Relaxed structures from a DFT study of these cases:
- Hf in place of one Si atom in the top plane of the Si-terminated NiSi2(111) surface
- Hf in place of one Si atom 1.4 Å below the Si-terminated NiSi2(111) surface
- Hf in place of one Si atom 3.0 Å below the Si-terminated NiSi2(111) surface
- Hf in place of one Si atom 4.6 Å below the Si-terminated NiSi2(111) surface

They can include metastable forms, forms that only their symmetry keeps from distorting, and reference structures, such as a clean host or a free molecule. Many lattices were held, and may come from another functional. Learned potentials proposed many of the starting structures, and made any amorphous part.

A slab (1 Hf, 16 Ni and 31 Si atoms), relaxed in rev-vdW-DF2 with the first 16 atoms held:
48
Lattice="7.6835 0 0 -3.8417 6.6541 0 0 0 24.5" pbc="T T F"
Si 0 2.218 5.5
Si 3.842 2.218 5.5
Si -1.921 5.545 5.5
Si 1.921 5.545 5.5
Ni 1.921 1.109 6.284
Ni 5.763 1.109 6.284
Ni 0 4.436 6.284
Ni 3.842 4.436 6.284
Si 0 0 7.068
Si 3.842 0 7.068
Si -1.921 3.327 7.068
Si 1.921 3.327 7.068
Si 1.921 1.109 8.637
Si 5.763 1.109 8.637
Si 0 4.436 8.637
Si 3.842 4.436 8.637
Ni 0 0 9.418
Ni -1.912 3.332 9.422
Ni 1.912 3.332 9.422
Ni 0 6.643 9.423
Si 3.842 2.218 10.175
Si 0 2.236 10.269
Si -1.905 5.536 10.27
Si 1.905 5.536 10.27
Si -3.841 6.653 11.694
Si -1.882 3.348 11.793
Si 1.884 3.348 11.793
Si 0.001 6.609 11.793
Ni 3.842 2.217 12.463
Ni 0.001 2.269 12.635
Ni -1.875 5.518 12.636
Ni 1.877 5.518 12.635
Si 2.057 1.186 13.334
Si 5.628 1.186 13.334
Si 3.842 4.279 13.334
Si 0.001 4.435 13.614
Hf 0 -0.001 14.328
Si 3.843 2.217 14.93
Si 0.001 2.349 15.327
Si -1.806 5.479 15.325
Si 1.807 5.478 15.326
Ni 2.016 1.163 15.706
Ni 5.669 1.163 15.706
Ni 3.842 4.326 15.706
Ni 0 4.435 16.047
Si 3.843 0.099 16.632
Si 2.008 3.277 16.632
Si 5.677 3.277 16.632

A slab (1 Hf, 16 Ni and 31 Si atoms), relaxed in rev-vdW-DF2 with the first 16 atoms held:
48
Lattice="7.6835 0 0 -3.8417 6.6541 0 0 0 24.5" pbc="T T F"
Si 0 2.218 5.5
Si 3.842 2.218 5.5
Si -1.921 5.545 5.5
Si 1.921 5.545 5.5
Ni 1.921 1.109 6.284
Ni 5.763 1.109 6.284
Ni 0 4.436 6.284
Ni 3.842 4.436 6.284
Si 0 0 7.068
Si 3.842 0 7.068
Si -1.921 3.327 7.068
Si 1.921 3.327 7.068
Si 1.921 1.109 8.637
Si 5.763 1.109 8.637
Si 0 4.436 8.637
Si 3.842 4.436 8.637
Ni 0 0 9.417
Ni -1.917 3.329 9.42
Ni 1.917 3.329 9.421
Ni 0 6.649 9.42
Si 0 2.215 10.228
Si 3.842 2.218 10.211
Si -1.923 5.546 10.227
Si 1.923 5.546 10.228
Si 0 0 11.788
Si -1.916 3.33 11.778
Si 1.916 3.33 11.777
Si 0 6.649 11.777
Ni 3.842 2.218 12.54
Ni 0 2.213 12.583
Ni -1.926 5.548 12.583
Ni 1.925 5.548 12.583
Si 0 4.436 13.338
Si 1.93 1.115 13.358
Si 5.753 1.115 13.358
Si 3.842 4.425 13.358
Si 3.842 2.218 14.932
Si 0 2.201 14.962
Si -1.935 5.554 14.961
Si 1.936 5.554 14.962
Ni 0 4.436 15.613
Ni 1.936 1.118 15.689
Ni 5.748 1.118 15.689
Ni 3.842 4.419 15.689
Si -1.903 3.337 16.436
Si 1.903 3.337 16.435
Si 0 6.634 16.435
Hf 0 0 16.795

A slab (1 Hf, 16 Ni and 31 Si atoms), relaxed in rev-vdW-DF2 with the first 16 atoms held:
48
Lattice="7.6835 0 0 -3.8417 6.6541 0 0 0 24.5" pbc="T T F"
Si 0 2.218 5.5
Si 3.842 2.218 5.5
Si -1.921 5.545 5.5
Si 1.921 5.545 5.5
Ni 1.921 1.109 6.284
Ni 5.763 1.109 6.284
Ni 0 4.436 6.284
Ni 3.842 4.436 6.284
Si 0 0 7.068
Si 3.842 0 7.068
Si -1.921 3.327 7.068
Si 1.921 3.327 7.068
Si 1.921 1.109 8.637
Si 5.763 1.109 8.637
Si 0 4.436 8.637
Si 3.842 4.436 8.637
Ni 0.008 0.004 9.407
Ni 3.834 0.004 9.406
Ni 1.921 3.318 9.407
Ni -1.921 3.327 9.458
Si 0.008 2.213 10.248
Si 3.834 2.213 10.248
Si 1.921 5.545 10.198
Si -1.921 5.555 10.248
Si 0.008 0.004 11.775
Si 3.834 0.004 11.774
Si -1.921 3.327 11.828
Si 1.921 3.319 11.775
Ni 1.921 5.546 12.496
Ni 0.007 2.214 12.606
Ni 3.835 2.214 12.606
Ni -1.921 5.553 12.606
Si 1.921 1.109 13.423
Si 5.763 1.11 13.378
Si -0.001 4.435 13.378
Si 3.843 4.435 13.378
Si 0.004 2.215 15.001
Si 3.841 2.215 15.002
Si -1.919 5.547 15.002
Hf 1.921 5.545 15.057
Ni 1.922 1.108 15.793
Ni 5.765 1.209 15.767
Ni -0.086 4.384 15.766
Ni 3.93 4.385 15.765
Si 0.063 0.034 16.468
Si 3.781 0.035 16.469
Si 1.922 3.255 16.467
Si -1.921 3.327 16.592

A slab (1 Hf, 16 Ni and 31 Si atoms), relaxed in rev-vdW-DF2 with the first 16 atoms held:
48
Lattice="7.6835 0 0 -3.8417 6.6541 0 0 0 24.5" pbc="T T F"
Si 0 2.218 5.5
Si 3.842 2.218 5.5
Si -1.921 5.545 5.5
Si 1.921 5.545 5.5
Ni 1.921 1.109 6.284
Ni 5.763 1.109 6.284
Ni 0 4.436 6.284
Ni 3.842 4.436 6.284
Si 0 0 7.068
Si 3.842 0 7.068
Si -1.921 3.327 7.068
Si 1.921 3.327 7.068
Si 1.921 1.109 8.637
Si 5.763 1.109 8.637
Si 0 4.436 8.637
Si 3.842 4.436 8.637
Ni 3.827 0.006 9.419
Ni -1.909 3.315 9.433
Ni 1.932 3.344 9.422
Ni 3.837 6.639 9.403
Si 0.027 2.199 10.202
Si -1.934 5.531 10.232
Si 1.907 5.565 10.25
Si 3.847 2.23 10.254
Si 3.791 0.036 11.774
Si -1.872 3.286 11.805
Si 1.947 3.39 11.793
Si 3.82 6.617 11.776
Ni 0.097 2.167 12.501
Ni 3.863 2.293 12.607
Ni -1.974 5.477 12.567
Ni 1.819 5.659 12.588
Si 2.067 1.023 13.357
Si 5.811 1.194 13.44
Si 0.016 4.396 13.357
Si 3.657 4.51 13.445
Si 0.352 1.968 14.79
Si -1.939 5.345 14.893
Si 3.973 2.155 15.097
Hf 1.487 5.841 15.412
Ni -0.177 3.934 15.609
Ni 2.166 0.831 15.723
Ni 3.705 4.464 15.687
Ni 6.102 1.625 15.763
Si 1.943 3.165 16.331
Si 0.091 0.01 16.389
Si 5.55 3.64 16.802
Si -0.751 5.765 17.106

A slab (1 Hf, 16 Ni and 31 Si atoms), relaxed in rev-vdW-DF2 with the first 16 atoms held:
48
Lattice="7.6835 0 0 -3.8417 6.6541 0 0 0 24.5" pbc="T T F"
Si 0 2.218 5.5
Si 3.842 2.218 5.5
Si -1.921 5.545 5.5
Si 1.921 5.545 5.5
Ni 1.921 1.109 6.284
Ni 5.763 1.109 6.284
Ni 0 4.436 6.284
Ni 3.842 4.436 6.284
Si 0 0 7.068
Si 3.842 0 7.068
Si -1.921 3.327 7.068
Si 1.921 3.327 7.068
Si 1.921 1.109 8.637
Si 5.763 1.109 8.637
Si 0 4.436 8.637
Si 3.842 4.436 8.637
Ni 0 0 9.376
Ni 3.842 0.007 9.437
Ni 1.927 3.324 9.438
Ni 5.756 3.324 9.437
Si 0 2.202 10.231
Si -1.935 5.553 10.231
Si 1.935 5.553 10.231
Si 3.842 2.218 10.26
Si 0 0 11.731
Si 3.842 0.002 11.795
Si 1.922 3.326 11.796
Si 5.761 3.326 11.796
Ni 0 2.139 12.576
Ni 3.842 2.218 12.597
Ni -1.99 5.585 12.576
Ni 1.99 5.585 12.576
Si 1.922 1.11 13.384
Si 5.761 1.11 13.384
Si 3.842 4.435 13.384
Hf 0 4.436 13.504
Si 0 2.167 15.029
Si 3.842 2.218 14.978
Si -1.966 5.571 15.029
Si 1.966 5.571 15.029
Ni 1.925 1.112 15.725
Ni 5.758 1.112 15.725
Ni 3.842 4.431 15.725
Ni 0 4.436 15.934
Si 0 0 16.485
Si 3.842 0.024 16.453
Si 1.941 3.316 16.453
Si 5.742 3.316 16.453

A slab (1 Hf, 16 Ni and 31 Si atoms), relaxed in rev-vdW-DF2 with the first 16 atoms held:
48
Lattice="7.6835 0 0 -3.8417 6.6541 0 0 0 24.5" pbc="T T F"
Si 0 2.218 5.5
Si 3.842 2.218 5.5
Si -1.921 5.545 5.5
Si 1.921 5.545 5.5
Ni 1.921 1.109 6.284
Ni 5.763 1.109 6.284
Ni 0 4.436 6.284
Ni 3.842 4.436 6.284
Si 0 0 7.068
Si 3.842 0 7.068
Si -1.921 3.327 7.068
Si 1.921 3.327 7.068
Si 1.921 1.109 8.637
Si 5.763 1.109 8.637
Si 0 4.436 8.637
Si 3.842 4.436 8.637
Ni 0 0 9.382
Ni -1.919 3.328 9.435
Ni 1.918 3.328 9.435
Ni 0 6.651 9.435
Si 0 2.249 10.261
Si 3.842 2.218 10.274
Si -1.894 5.529 10.261
Si 1.894 5.529 10.261
Si -1.92 3.327 11.828
Si 1.92 3.327 11.828
Si 0 6.653 11.828
Hf 0 0 11.869
Ni 3.842 2.217 12.639
Ni 0 2.318 12.708
Ni -1.834 5.494 12.708
Ni 1.834 5.494 12.708
Si 1.949 1.124 13.452
Si 5.735 1.124 13.452
Si 3.842 4.403 13.451
Si 0 4.435 13.603
Si 3.842 2.218 15.017
Si 0 2.253 15.082
Si -1.89 5.527 15.082
Si 1.891 5.527 15.082
Ni 1.935 1.117 15.762
Ni 5.749 1.117 15.762
Ni 3.842 4.419 15.762
Ni 0 4.436 15.957
Si 0 -0.001 16.471
Si 3.842 0.024 16.534
Si 1.943 3.314 16.535
Si 5.741 3.314 16.535
